Relaxed structures from a DFT study of an adlayer of SiH3 on Sc/Si-terminated ScSi(010) (axes c < a < b)

They can include metastable forms and reference structures, such as a clean host or a free molecule. Learned potentials proposed many of the starting structures, and made any amorphous part.

A slab (H18Sc32Si38), relaxed in rev-vdW-DF2 with the first 32 atoms held:
88
Lattice="10.8048 0 0 -0.896 10.7675 0 0 0 25" pbc="T T F"
Sc 0.619 0.673 6
Sc 6.022 0.673 6
Sc 3.096 3.365 6
Sc 8.499 3.365 6
Sc 0.171 6.057 6
Sc 5.574 6.057 6
Sc 2.648 8.749 6
Sc 8.051 8.749 6
Si 3.321 0.673 6.562
Si 8.723 0.673 6.562
Si 0.395 3.365 6.562
Si 5.798 3.365 6.562
Si 2.873 6.057 6.562
Si 8.275 6.057 6.562
Si -0.053 8.749 6.562
Si 5.35 8.749 6.562
Si 4.559 2.019 8.182
Si 9.961 2.019 8.182
Si 1.634 4.711 8.182
Si 7.036 4.711 8.182
Si 4.111 7.403 8.182
Si 9.514 7.403 8.182
Si 1.186 10.095 8.182
Si 6.588 10.095 8.182
Sc 1.858 2.019 8.744
Sc 7.26 2.019 8.744
Sc 4.335 4.711 8.744
Sc 9.738 4.711 8.744
Sc 1.41 7.403 8.744
Sc 6.812 7.403 8.744
Sc 3.887 10.095 8.744
Sc 9.289 10.095 8.744
Sc 4.528 2.015 10.932
Sc 9.976 2.03 10.938
Sc 7.038 4.737 10.931
Sc 6.578 10.074 10.93
Sc 1.673 4.702 10.982
Sc 4.125 7.366 10.975
Sc 9.51 7.433 10.964
Sc 1.152 10.096 10.963
Si 7.257 2.019 11.419
Si 3.844 10.056 11.442
Si 9.772 4.751 11.458
Si 1.417 7.393 11.504
Si 9.264 10.113 11.549
Si 1.854 2.025 11.576
Si 4.365 4.68 11.579
Si 6.81 7.404 11.552
Si 6.004 0.665 12.88
Si 8.49 3.377 12.898
Si 0.186 6.053 13.11
Si 2.651 8.737 13.092
Si 0.587 0.699 13.163
Si 3.128 3.331 13.197
Si 5.62 6.027 13.168
Si 8.009 8.771 13.153
Sc 8.604 0.751 13.734
Sc -0.065 8.756 13.715
Sc 3.33 0.6 13.797
Sc 0.279 3.386 13.834
Sc 2.92 6.059 13.832
Sc 8.338 6.067 13.786
Sc 5.932 3.223 13.853
Sc 5.302 8.825 13.854
H 4.455 10.239 15.321
H 5.403 1.776 15.396
H 7.339 3.85 15.424
H 9.693 3.973 15.405
Si 6.473 0.584 15.558
Si 8.582 2.848 15.575
H 2.744 0.564 15.767
H 2.719 5.537 15.783
H 8.372 6.606 15.776
H 5.71 8.084 15.751
Si 1.689 4.358 16.037
Si 4.503 7.101 15.981
Si 9.433 7.756 15.976
Si 0.827 10.147 15.977
H 5.289 5.934 16.51
H 0.665 0.205 16.663
H 2.681 3.425 16.686
H 8.506 8.727 16.658
H 6.486 0.603 17.073
H 8.547 2.786 17.088
H -0.587 7.095 17.076
H 1.58 9.447 17.077
H 0.989 5.039 17.182
H 3.845 7.739 17.174

A slab (H21Sc32Si39), relaxed in rev-vdW-DF2 with the first 32 atoms held:
92
Lattice="10.8048 0 0 -0.896 10.7675 0 0 0 25" pbc="T T F"
Sc 0.619 0.673 6
Sc 6.022 0.673 6
Sc 3.096 3.365 6
Sc 8.499 3.365 6
Sc 0.171 6.057 6
Sc 5.574 6.057 6
Sc 2.648 8.749 6
Sc 8.051 8.749 6
Si 3.321 0.673 6.562
Si 8.723 0.673 6.562
Si 0.395 3.365 6.562
Si 5.798 3.365 6.562
Si 2.873 6.057 6.562
Si 8.275 6.057 6.562
Si -0.053 8.749 6.562
Si 5.35 8.749 6.562
Si 4.559 2.019 8.182
Si 9.961 2.019 8.182
Si 1.634 4.711 8.182
Si 7.036 4.711 8.182
Si 4.111 7.403 8.182
Si 9.514 7.403 8.182
Si 1.186 10.095 8.182
Si 6.588 10.095 8.182
Sc 1.858 2.019 8.744
Sc 7.26 2.019 8.744
Sc 4.335 4.711 8.744
Sc 9.738 4.711 8.744
Sc 1.41 7.403 8.744
Sc 6.812 7.403 8.744
Sc 3.887 10.095 8.744
Sc 9.289 10.095 8.744
Sc 9.977 2.03 10.917
Sc 7.053 4.732 10.922
Sc 4.54 2 10.952
Sc 1.676 4.705 10.964
Sc 4.125 7.378 10.973
Sc 9.513 7.44 10.96
Sc 1.152 10.112 10.971
Sc 6.569 10.074 10.953
Si 7.244 1.993 11.443
Si 9.79 4.758 11.438
Si 1.417 7.411 11.506
Si 6.825 7.403 11.531
Si 3.854 10.058 11.468
Si 9.26 10.132 11.543
Si 1.848 2.025 11.557
Si 4.367 4.68 11.553
Si 8.54 3.359 12.854
Si 5.97 0.652 12.997
Si 0.177 6.062 13.085
Si 2.648 8.756 13.114
Si 8.038 8.763 13.117
Si 0.557 0.734 13.162
Si 3.116 3.329 13.152
Si 5.63 6.049 13.151
Sc 5.971 3.349 13.748
Sc 2.88 6.028 13.71
Sc -0.06 8.777 13.733
Sc 8.348 6.022 13.835
Sc 3.292 0.628 13.876
Sc 8.531 0.816 13.934
Sc 0.336 3.436 13.879
Sc 5.329 8.711 13.866
H 7.409 4.17 15.23
H 9.67 4.275 15.24
H 5.315 2.687 15.462
Si 8.614 3.11 15.542
H 4.799 0.47 15.628
H 6.73 8.477 15.597
Si 6.107 1.293 15.676
H 2.498 0.754 15.774
H 1.139 3.346 15.78
H 8.572 6.519 15.825
H 4.466 8.726 15.753
H 8.148 10.456 15.75
Si 2.148 4.542 15.982
Si 3.702 7.355 15.985
Si 9.729 7.575 16.021
Si 6.718 9.961 16.026
Si 0.602 10.324 15.988
H 0.332 0.394 16.441
H 3.307 3.721 16.481
H 2.559 7.972 16.735
H -0.146 6.719 16.83
H 8.518 3.259 17.049
H 4.605 6.768 17.04
H 8.984 8.387 17.048
H 6.227 1.567 17.161
H 1.524 5.125 17.22
H 1.202 9.783 17.257
H 6.558 9.944 17.509

A slab (H21Sc32Si39), relaxed in rev-vdW-DF2 with the first 32 atoms held:
92
Lattice="10.8048 0 0 -0.896 10.7675 0 0 0 25" pbc="T T F"
Sc 0.619 0.673 6
Sc 6.022 0.673 6
Sc 3.096 3.365 6
Sc 8.499 3.365 6
Sc 0.171 6.057 6
Sc 5.574 6.057 6
Sc 2.648 8.749 6
Sc 8.051 8.749 6
Si 3.321 0.673 6.562
Si 8.723 0.673 6.562
Si 0.395 3.365 6.562
Si 5.798 3.365 6.562
Si 2.873 6.057 6.562
Si 8.275 6.057 6.562
Si -0.053 8.749 6.562
Si 5.35 8.749 6.562
Si 4.559 2.019 8.182
Si 9.961 2.019 8.182
Si 1.634 4.711 8.182
Si 7.036 4.711 8.182
Si 4.111 7.403 8.182
Si 9.514 7.403 8.182
Si 1.186 10.095 8.182
Si 6.588 10.095 8.182
Sc 1.858 2.019 8.744
Sc 7.26 2.019 8.744
Sc 4.335 4.711 8.744
Sc 9.738 4.711 8.744
Sc 1.41 7.403 8.744
Sc 6.812 7.403 8.744
Sc 3.887 10.095 8.744
Sc 9.289 10.095 8.744
Sc 9.941 2.022 10.928
Sc 7.047 4.719 10.921
Sc 9.534 7.413 10.946
Sc 4.524 2.023 10.957
Sc 1.662 4.704 10.953
Sc 4.136 7.404 10.961
Sc 1.172 10.096 10.953
Sc 6.565 10.08 10.955
Si 1.832 2.024 11.526
Si 7.227 2.009 11.48
Si 4.366 4.708 11.533
Si 9.768 4.729 11.464
Si 1.433 7.397 11.494
Si 6.831 7.393 11.52
Si 3.868 10.101 11.498
Si 9.276 10.1 11.507
Si 8.49 3.392 12.954
Si 0.588 0.69 13.114
Si 5.987 0.672 13.103
Si 3.079 3.369 13.111
Si 0.21 6.031 13.095
Si 5.64 6.036 13.145
Si 2.649 8.759 13.112
Si 8.041 8.753 13.113
Sc 8.683 0.71 13.656
Sc 2.947 6.108 13.715
Sc 8.375 6.095 13.734
Sc -0.066 8.723 13.677
Sc 3.272 0.647 13.764
Sc 5.862 3.337 13.815
Sc 5.343 8.75 13.783
Sc 0.26 3.344 13.855
H 4.602 1.864 15.357
H 9.72 3.813 15.5
H 1.431 4.62 15.508
H 7.382 3.448 15.617
H 1.042 2.304 15.715
Si 8.705 2.592 15.658
H 5.592 9.258 15.74
H 2.814 0.324 15.772
H 4.94 4.137 15.8
H 3.235 6.146 15.776
H 8.619 6.341 15.776
Si 6.515 10.558 15.911
Si 4.261 7.332 15.963
Si 9.749 7.434 15.954
Si 0.787 9.996 15.973
Si 4.143 2.959 16.329
Si 1.831 3.426 16.367
H 6.369 0.604 16.639
H 0.687 0.139 16.652
H -0.066 6.576 16.702
H 5.309 6.565 16.729
H 3.489 8.094 17
H 9.042 8.221 17.023
H 7.364 9.998 17.023
H 1.478 9.302 17.116
H 8.814 2.421 17.163
H 4.683 2.584 17.669
H 1.303 3.643 17.746

A slab (H21Sc32Si39), relaxed in rev-vdW-DF2 with the first 32 atoms held:
92
Lattice="10.8048 0 0 -0.896 10.7675 0 0 0 25" pbc="T T F"
Sc 0.619 0.673 6
Sc 6.022 0.673 6
Sc 3.096 3.365 6
Sc 8.499 3.365 6
Sc 0.171 6.057 6
Sc 5.574 6.057 6
Sc 2.648 8.749 6
Sc 8.051 8.749 6
Si 3.321 0.673 6.562
Si 8.723 0.673 6.562
Si 0.395 3.365 6.562
Si 5.798 3.365 6.562
Si 2.873 6.057 6.562
Si 8.275 6.057 6.562
Si -0.053 8.749 6.562
Si 5.35 8.749 6.562
Si 4.559 2.019 8.182
Si 9.961 2.019 8.182
Si 1.634 4.711 8.182
Si 7.036 4.711 8.182
Si 4.111 7.403 8.182
Si 9.514 7.403 8.182
Si 1.186 10.095 8.182
Si 6.588 10.095 8.182
Sc 1.858 2.019 8.744
Sc 7.26 2.019 8.744
Sc 4.335 4.711 8.744
Sc 9.738 4.711 8.744
Sc 1.41 7.403 8.744
Sc 6.812 7.403 8.744
Sc 3.887 10.095 8.744
Sc 9.289 10.095 8.744
Sc 4.531 2.014 10.941
Sc 9.935 2.025 10.95
Sc 7.051 4.723 10.919
Sc 4.13 7.398 10.949
Sc 9.536 7.41 10.948
Sc 1.17 10.087 10.949
Sc 1.646 4.699 10.952
Sc 6.579 10.107 10.959
Si 1.829 2.01 11.496
Si 7.236 2.03 11.503
Si 4.354 4.709 11.51
Si 9.749 4.712 11.505
Si 1.43 7.387 11.497
Si 6.83 7.405 11.507
Si 3.876 10.093 11.499
Si 9.276 10.103 11.502
Si 0.583 0.682 13.104
Si 5.999 0.68 13.107
Si 3.085 3.352 13.078
Si 8.461 3.395 13.079
Si 0.212 6.042 13.099
Si 5.618 6.048 13.115
Si 2.652 8.73 13.104
Si 8.049 8.773 13.106
Sc 3.257 0.612 13.716
Sc 5.767 3.356 13.695
Sc 8.36 6.122 13.729
Sc -0.055 8.736 13.679
Sc 5.347 8.748 13.676
Sc 8.688 0.714 13.804
Sc 0.327 3.336 13.82
Sc 2.94 6.068 13.771
H 4.779 2.086 15.445
H 1.656 4.844 15.354
H 10.135 3.863 15.602
H 2.929 0.335 15.748
H 1.443 2.521 15.729
H 5.298 4.356 15.68
H 8.158 0.464 15.762
H 3.401 6.335 15.776
H 8.649 6.342 15.772
Si 9.336 2.53 15.905
Si 6.17 10.067 15.947
Si 9.767 7.445 15.96
Si 4.484 7.485 15.959
Si 0.904 10.01 15.959
H 8.02 3.186 16.258
Si 4.437 3.285 16.335
Si 2.127 3.747 16.309
H 6.033 0.178 16.612
H 0.837 0.133 16.701
H -0.045 6.59 16.706
H 5.504 6.616 16.655
H 9.058 8.232 17.027
H 1.63 9.256 17.039
H 3.758 8.17 17.086
H 6.875 9.406 17.103
H 9.93 2.144 17.238
H 4.996 3.024 17.694
H 1.564 4.073 17.651

A slab (H24Sc32Si40), relaxed in rev-vdW-DF2 with the first 32 atoms held:
96
Lattice="10.8048 0 0 -0.896 10.7675 0 0 0 25" pbc="T T F"
Sc 0.619 0.673 6
Sc 6.022 0.673 6
Sc 3.096 3.365 6
Sc 8.499 3.365 6
Sc 0.171 6.057 6
Sc 5.574 6.057 6
Sc 2.648 8.749 6
Sc 8.051 8.749 6
Si 3.321 0.673 6.562
Si 8.723 0.673 6.562
Si 0.395 3.365 6.562
Si 5.798 3.365 6.562
Si 2.873 6.057 6.562
Si 8.275 6.057 6.562
Si -0.053 8.749 6.562
Si 5.35 8.749 6.562
Si 4.559 2.019 8.182
Si 9.961 2.019 8.182
Si 1.634 4.711 8.182
Si 7.036 4.711 8.182
Si 4.111 7.403 8.182
Si 9.514 7.403 8.182
Si 1.186 10.095 8.182
Si 6.588 10.095 8.182
Sc 1.858 2.019 8.744
Sc 7.26 2.019 8.744
Sc 4.335 4.711 8.744
Sc 9.738 4.711 8.744
Sc 1.41 7.403 8.744
Sc 6.812 7.403 8.744
Sc 3.887 10.095 8.744
Sc 9.289 10.095 8.744
Sc 4.569 2.004 10.942
Sc 9.988 2.038 10.944
Sc 6.591 10.097 10.943
Sc 1.639 4.693 10.957
Sc 7.039 4.746 10.956
Sc 4.106 7.378 10.95
Sc 9.49 7.423 10.971
Sc 1.157 10.095 10.951
Si 1.87 2.003 11.504
Si 7.309 2.059 11.454
Si 4.35 4.696 11.519
Si 9.745 4.727 11.499
Si 1.396 7.393 11.498
Si 6.792 7.426 11.543
Si 3.849 10.036 11.453
Si 9.269 10.124 11.531
Si 6.047 0.647 12.864
Si 0.618 0.705 13.109
Si 3.103 3.329 13.088
Si 8.502 3.402 13.065
Si 0.156 6.067 13.105
Si 5.564 6.075 13.138
Si 2.635 8.73 13.089
Si 8.013 8.797 13.123
Sc 2.849 5.995 13.685
Sc -0.047 8.786 13.728
Sc 3.371 0.639 13.849
Sc 5.804 3.321 13.764
Sc 0.422 3.388 13.848
Sc 8.272 6.078 13.825
Sc 5.258 8.774 13.944
Sc 8.638 0.814 13.963
H 4.722 1.973 14.937
H 3.991 10.514 15.223
Si 5.978 0.89 15.381
H 9.824 3.975 15.615
H 1.25 3.158 15.696
H 5.717 3.878 15.743
H 6.758 8.444 15.713
H 8.27 10.349 15.698
H 2.605 0.749 15.754
H 8.368 1.985 15.755
H 8.727 6.414 15.784
Si 9.874 2.452 15.915
Si 2.183 4.462 15.92
H 4.513 8.401 15.857
Si 6.905 4.88 15.952
Si 3.505 7.202 16.04
Si 9.833 7.548 16.003
Si 0.746 10.279 15.965
Si 6.848 9.921 16.081
H 0.452 0.313 16.422
H 3.38 3.701 16.415
H 6.152 5.974 16.645
H 2.359 8.007 16.562
H 5.848 1.223 16.849
H -0.017 6.694 16.783
H 7.616 4.147 17.055
H 9.044 8.273 17.07
H 1.504 4.967 17.165
H 1.35 9.786 17.249
H 4.139 6.608 17.264
H 10.091 2.32 17.387
H 6.716 10.059 17.56

A slab (H24Sc32Si40), relaxed in rev-vdW-DF2 with the first 32 atoms held:
96
Lattice="10.8048 0 0 -0.896 10.7675 0 0 0 25" pbc="T T F"
Sc 0.619 0.673 6
Sc 6.022 0.673 6
Sc 3.096 3.365 6
Sc 8.499 3.365 6
Sc 0.171 6.057 6
Sc 5.574 6.057 6
Sc 2.648 8.749 6
Sc 8.051 8.749 6
Si 3.321 0.673 6.562
Si 8.723 0.673 6.562
Si 0.395 3.365 6.562
Si 5.798 3.365 6.562
Si 2.873 6.057 6.562
Si 8.275 6.057 6.562
Si -0.053 8.749 6.562
Si 5.35 8.749 6.562
Si 4.559 2.019 8.182
Si 9.961 2.019 8.182
Si 1.634 4.711 8.182
Si 7.036 4.711 8.182
Si 4.111 7.403 8.182
Si 9.514 7.403 8.182
Si 1.186 10.095 8.182
Si 6.588 10.095 8.182
Sc 1.858 2.019 8.744
Sc 7.26 2.019 8.744
Sc 4.335 4.711 8.744
Sc 9.738 4.711 8.744
Sc 1.41 7.403 8.744
Sc 6.812 7.403 8.744
Sc 3.887 10.095 8.744
Sc 9.289 10.095 8.744
Sc 4.575 2.025 10.946
Sc 9.957 2.003 10.946
Sc 1.637 4.723 10.949
Sc 7.025 4.707 10.949
Sc 4.107 7.387 10.946
Sc 9.529 7.409 10.946
Sc 1.175 10.091 10.949
Sc 6.591 10.107 10.949
Si 1.866 2.029 11.466
Si 7.261 2.025 11.545
Si 4.33 4.71 11.545
Si 9.729 4.702 11.465
Si 1.411 7.408 11.545
Si 6.82 7.413 11.465
Si 3.878 10.086 11.465
Si 9.284 10.093 11.545
Si 5.981 0.641 13.069
Si 0.648 0.716 13.069
Si 3.084 3.322 13.087
Si 8.541 3.382 13.087
Si 0.131 6.025 13.069
Si 5.602 6.1 13.069
Si 8.038 8.706 13.087
Si 2.691 8.765 13.087
Sc 3.311 0.662 13.728
Sc 0.405 3.375 13.729
Sc 8.265 6.047 13.728
Sc 5.36 8.759 13.729
Sc 8.669 0.607 13.885
Sc 5.86 3.424 13.885
Sc 2.819 5.99 13.885
Sc 0.009 8.808 13.886
H 9.63 1.325 15.513
H 5.225 2.407 15.513
H 3.779 6.708 15.513
H -0.625 7.79 15.513
H 3.294 0.318 15.738
H 0.748 3.421 15.739
H 8.248 5.702 15.738
H 5.703 8.805 15.739
Si 10.645 0.134 15.83
Si 6.496 1.494 15.83
Si 4.794 5.518 15.83
Si 0.645 6.877 15.83
Si 2.091 4.173 16.014
Si 7.61 4.302 16.013
Si 7.046 9.557 16.014
Si 1.76 9.685 16.013
H 5.666 0.274 16.116
H 0.987 1.063 16.115
H -0.185 5.658 16.116
H 5.941 6.447 16.115
H 2.971 2.985 16.284
H 8.867 3.523 16.283
H 7.926 8.368 16.284
H 3.017 8.907 16.283
H 6.887 1.973 17.212
H 4.35 5.088 17.212
H 1.038 7.355 17.211
H 9.305 10.472 17.212
H 7.057 4.628 17.373
H 1.72 4.699 17.373
H 1.207 10.012 17.373
H 6.675 10.082 17.373

A slab (H24Sc32Si40), relaxed in rev-vdW-DF2 with the first 32 atoms held:
96
Lattice="10.8048 0 0 -0.896 10.7675 0 0 0 25" pbc="T T F"
Sc 0.619 0.673 6
Sc 6.022 0.673 6
Sc 3.096 3.365 6
Sc 8.499 3.365 6
Sc 0.171 6.057 6
Sc 5.574 6.057 6
Sc 2.648 8.749 6
Sc 8.051 8.749 6
Si 3.321 0.673 6.562
Si 8.723 0.673 6.562
Si 0.395 3.365 6.562
Si 5.798 3.365 6.562
Si 2.873 6.057 6.562
Si 8.275 6.057 6.562
Si -0.053 8.749 6.562
Si 5.35 8.749 6.562
Si 4.559 2.019 8.182
Si 9.961 2.019 8.182
Si 1.634 4.711 8.182
Si 7.036 4.711 8.182
Si 4.111 7.403 8.182
Si 9.514 7.403 8.182
Si 1.186 10.095 8.182
Si 6.588 10.095 8.182
Sc 1.858 2.019 8.744
Sc 7.26 2.019 8.744
Sc 4.335 4.711 8.744
Sc 9.738 4.711 8.744
Sc 1.41 7.403 8.744
Sc 6.812 7.403 8.744
Sc 3.887 10.095 8.744
Sc 9.289 10.095 8.744
Sc 4.569 2.003 10.947
Sc 7.037 4.748 10.947
Sc 4.103 7.38 10.944
Sc 6.596 10.098 10.936
Sc 9.989 2.043 10.951
Sc 1.636 4.69 10.954
Sc 9.496 7.419 10.968
Sc 1.169 10.091 10.96
Si 1.873 2.001 11.511
Si 7.304 2.061 11.45
Si 4.348 4.694 11.516
Si 9.738 4.726 11.501
Si 1.399 7.39 11.503
Si 6.795 7.423 11.522
Si 3.861 10.037 11.46
Si 9.277 10.126 11.549
Si 6.053 0.648 12.871
Si 0.632 0.711 13.134
Si 3.102 3.328 13.087
Si 8.497 3.405 13.07
Si 0.159 6.048 13.111
Si 5.562 6.086 13.109
Si 2.651 8.731 13.095
Si 8.006 8.764 13.109
Sc 2.848 5.978 13.694
Sc -0.041 8.78 13.73
Sc 8.666 0.759 13.828
Sc 5.813 3.346 13.788
Sc 8.275 6.079 13.816
Sc 3.4 0.64 13.866
Sc 0.395 3.381 13.887
Sc 5.263 8.792 13.986
H 4.761 1.993 14.944
H 4.142 10.544 15.265
Si 6.097 0.967 15.4
H 8.402 10.306 15.522
H 1.421 3.047 15.638
H 10.045 3.86 15.6
H 5.582 4.097 15.722
H 2.693 0.668 15.783
H 8.692 6.429 15.774
H 6.68 8.594 15.784
Si 2.192 4.396 15.925
Si 6.74 5.133 15.932
H 4.457 8.382 15.888
Si 9.435 2.468 15.982
Si 9.814 7.548 15.999
Si 0.755 10.262 15.984
Si 3.447 7.19 16.057
Si 6.988 10.068 16.052
H 5.944 6.369 16.23
H 0.512 0.35 16.441
H 3.457 3.747 16.403
H 8.12 2.959 16.5
H 2.26 7.997 16.472
H -0.052 6.686 16.79
H 5.931 1.328 16.86
H 9.019 8.287 17.051
H 10.185 2.114 17.234
H 1.48 4.858 17.166
H 7.233 4.705 17.28
H 3.985 6.623 17.338
H 1.338 9.731 17.261
H 6.98 10.259 17.531

A slab (H27Sc32Si41), relaxed in rev-vdW-DF2 with the first 32 atoms held:
100
Lattice="10.8048 0 0 -0.896 10.7675 0 0 0 25" pbc="T T F"
Sc 0.619 0.673 6
Sc 6.022 0.673 6
Sc 3.096 3.365 6
Sc 8.499 3.365 6
Sc 0.171 6.057 6
Sc 5.574 6.057 6
Sc 2.648 8.749 6
Sc 8.051 8.749 6
Si 3.321 0.673 6.562
Si 8.723 0.673 6.562
Si 0.395 3.365 6.562
Si 5.798 3.365 6.562
Si 2.873 6.057 6.562
Si 8.275 6.057 6.562
Si -0.053 8.749 6.562
Si 5.35 8.749 6.562
Si 4.559 2.019 8.182
Si 9.961 2.019 8.182
Si 1.634 4.711 8.182
Si 7.036 4.711 8.182
Si 4.111 7.403 8.182
Si 9.514 7.403 8.182
Si 1.186 10.095 8.182
Si 6.588 10.095 8.182
Sc 1.858 2.019 8.744
Sc 7.26 2.019 8.744
Sc 4.335 4.711 8.744
Sc 9.738 4.711 8.744
Sc 1.41 7.403 8.744
Sc 6.812 7.403 8.744
Sc 3.887 10.095 8.744
Sc 9.289 10.095 8.744
Sc 4.576 2.032 10.914
Sc 6.985 4.729 10.944
Sc 4.099 7.393 10.934
Sc 1.203 10.102 10.944
Sc 6.653 10.09 10.926
Sc 10.003 2.002 10.97
Sc 1.602 4.683 10.972
Sc 9.485 7.403 10.973
Si 7.321 2.045 11.42
Si 3.904 10.073 11.405
Si 1.884 1.995 11.515
Si 4.306 4.718 11.512
Si 9.669 4.694 11.481
Si 1.405 7.425 11.537
Si 6.783 7.424 11.562
Si 9.327 10.083 11.595
Si 6.09 0.657 12.818
Si 3.113 3.338 13.088
Si 8.471 3.334 13.07
Si 0.099 6.015 13.077
Si 5.487 6.076 13.135
Si 2.746 8.786 13.052
Si 0.679 0.674 13.159
Si 8.054 8.744 13.18
Sc 5.805 3.276 13.74
Sc 8.136 5.972 13.723
Sc 3.489 0.677 13.753
Sc 0.382 3.331 13.841
Sc 2.777 6.023 13.771
Sc 5.349 8.908 13.841
Sc 8.707 0.721 13.892
Sc 0.157 8.772 13.885
H 5.048 1.767 15.047
H 4.438 10.321 15.208
Si 6.321 0.781 15.44
Si -0.46 6.543 15.35
H 10.137 3.923 15.515
H 3.275 6.763 15.539
H 1.45 2.849 15.576
H 8.81 6.208 15.563
H -0.637 8.088 15.616
H 8.619 10.294 15.584
H 5.885 3.714 15.732
H 5.968 8.059 15.713
H 2.987 0.648 15.758
Si 2.222 7.919 15.833
Si 2.236 4.154 15.904
Si 6.54 5.114 15.932
Si 9.489 2.566 15.98
H 3.278 8.954 16.102
Si 0.939 10.426 16.075
H 3.545 3.517 16.272
H 5.281 5.866 16.267
H 0.748 0.625 16.422
H 8.21 3.136 16.509
H 0.06 5.983 16.623
H 6.075 0.972 16.932
Si 8.095 10.117 17.004
Si 6.348 8.559 17.096
H 10.281 2.31 17.233
H 1.619 4.555 17.221
H 1.814 7.452 17.21
H 7.139 4.823 17.283
H 1.448 9.989 17.426
H 8.566 0.606 17.681
H 9.277 9.56 17.736
H 6.8 7.324 17.8
H 5.125 9.097 17.754

A slab (H27Sc32Si41), relaxed in rev-vdW-DF2 with the first 32 atoms held:
100
Lattice="10.8048 0 0 -0.896 10.7675 0 0 0 25" pbc="T T F"
Sc 0.619 0.673 6
Sc 6.022 0.673 6
Sc 3.096 3.365 6
Sc 8.499 3.365 6
Sc 0.171 6.057 6
Sc 5.574 6.057 6
Sc 2.648 8.749 6
Sc 8.051 8.749 6
Si 3.321 0.673 6.562
Si 8.723 0.673 6.562
Si 0.395 3.365 6.562
Si 5.798 3.365 6.562
Si 2.873 6.057 6.562
Si 8.275 6.057 6.562
Si -0.053 8.749 6.562
Si 5.35 8.749 6.562
Si 4.559 2.019 8.182
Si 9.961 2.019 8.182
Si 1.634 4.711 8.182
Si 7.036 4.711 8.182
Si 4.111 7.403 8.182
Si 9.514 7.403 8.182
Si 1.186 10.095 8.182
Si 6.588 10.095 8.182
Sc 1.858 2.019 8.744
Sc 7.26 2.019 8.744
Sc 4.335 4.711 8.744
Sc 9.738 4.711 8.744
Sc 1.41 7.403 8.744
Sc 6.812 7.403 8.744
Sc 3.887 10.095 8.744
Sc 9.289 10.095 8.744
Sc 4.578 2.003 10.927
Sc 1.599 4.673 10.936
Sc 7.012 4.744 10.95
Sc 4.084 7.374 10.944
Sc 6.629 10.121 10.937
Sc 9.982 2.025 10.961
Sc 9.493 7.407 10.966
Sc 1.179 10.057 10.958
Si 1.865 1.964 11.493
Si 7.311 2.083 11.45
Si 4.291 4.665 11.49
Si 9.697 4.719 11.481
Si 1.382 7.373 11.511
Si 6.813 7.462 11.497
Si 3.875 10.048 11.451
Si 9.305 10.095 11.572
Si 6.085 0.679 12.856
Si 3.097 3.303 13.035
Si 5.526 6.045 13.012
Si 0.639 0.669 13.143
Si 8.467 3.427 13.101
Si 0.104 6.008 13.081
Si 2.678 8.712 13.073
Si 8.051 8.76 13.141
Sc 3.412 0.625 13.749
Sc 2.731 5.967 13.727
Sc 5.346 8.826 13.746
Sc 8.684 0.779 13.849
Sc 0.454 3.351 13.787
Sc 8.209 6.119 13.843
Sc 5.716 3.149 13.95
Sc 0.041 8.688 13.887
H 4.633 1.704 14.938
H 4.374 10.233 14.979
Si 5.605 6.387 15.309
Si 6.104 0.817 15.428
H 1.621 2.708 15.483
H 10.42 3.802 15.531
H 5.253 7.883 15.548
H 8.571 10.396 15.482
H 2.792 6.514 15.595
H 2.859 0.71 15.733
H 7.078 6.171 15.662
Si 2.163 4.128 15.821
H 8.8 6.101 15.754
Si 1.987 7.906 15.825
Si 9.397 2.675 15.896
H 3.626 3.795 15.986
Si 9.995 7.074 15.999
H 3.198 8.768 16.063
Si 0.924 10.385 16.083
H 8.331 3.696 16.159
Si 7.255 10.344 16.278
H 0.592 0.416 16.395
H 4.875 5.797 16.465
H 7.017 8.882 16.485
H 0.041 5.988 16.568
H 5.628 0.605 16.854
Si 6.165 3.138 16.941
H 1.658 4.421 17.204
H 1.609 7.515 17.23
H 9.423 7.784 17.205
H 9.962 2.315 17.25
H 6.542 4.532 17.365
H 1.479 10.026 17.434
H 8.367 0.195 17.618
H 4.849 2.836 17.603
H 7.159 2.273 17.66
